Crystal record: NbMnC (P-62m)

NbMnC was modelled from HfMnC (P-62m; itself a constructed crystal) by replacing Hf by Nb.

How was it computed?
The geometry is from r2SCAN (VASP, 520 eV cutoff) under symmetry constraints. Values from PBEsol (GPAW), the machine-learned potential PET-OMat-S and TM (VASP) follow a separate relaxation.

Computing times, on virtual CPUs of a shared Intel Xeon server
Method | k-points | One run
r2SCAN (VASP) | 6×6×10 | not given
r2SCAN (GPAW) | 6×6×10 | 2.6 min on 4 CPUs
PBEsol (GPAW) | 6×6×10 | 2.8 min on 2 CPUs
rSCAN (GPAW) | 6×6×10 | 3.8 min on 2 CPUs
TM (VASP) | 6×6×10 | not given
PET-OMat-S | n/a | under 1 s on 1 CPU
One run is the wall time to compute the 9-atom cell from scratch, at fixed geometry with those k-points, plus any analysis of its bands, orbitals and charges, which differs between methods.

The properties listed below are for a state with no moment on Mn. The formation energy's elemental references include diamond-cubic C and antiferromagnetic fcc Mn. TM is Tao and Mo's meta-GGA, which comes from an expansion of the density matrix. The density of states is a broadened average over interpolated bands, and can be 20% or more from the value at the Fermi level itself.

Where are the atoms?
The crystal is hexagonal, P-62m (No. 189), with a = 5.936 Å, c = 3.069 Å. Its sites are C 1a (0, 0, 0), 2d (1/3, 2/3, 1/2); Mn 3g (0, 0.7608, 1/2); Nb 3f (0, 0.4110, 0).

What is known of its stability?
At 0 K, PET-OMat-S finds no imaginary vibration in a supercell of 18 atoms.

What does the calculation predict?
Method | Formation energy (eV/atom) | Volume per atom (Å³) | Bulk modulus (GPa) | Density of states at E_F (states/eV per atom)
r2SCAN | −0.188 | 10.40 | n/a | 0.55
PBEsol | −0.350 | 10.25 | n/a | 0.58
PET-OMat-S | −0.276 | 10.61 | 292 | n/a
TM | −0.363 | 10.35 | n/a | 0.57

It has no band gap in r2SCAN, and the states at the Fermi level are mainly Mn d and Nb d. The hybrid HSE06 in the program VASP has no result, as it failed a test of convergence.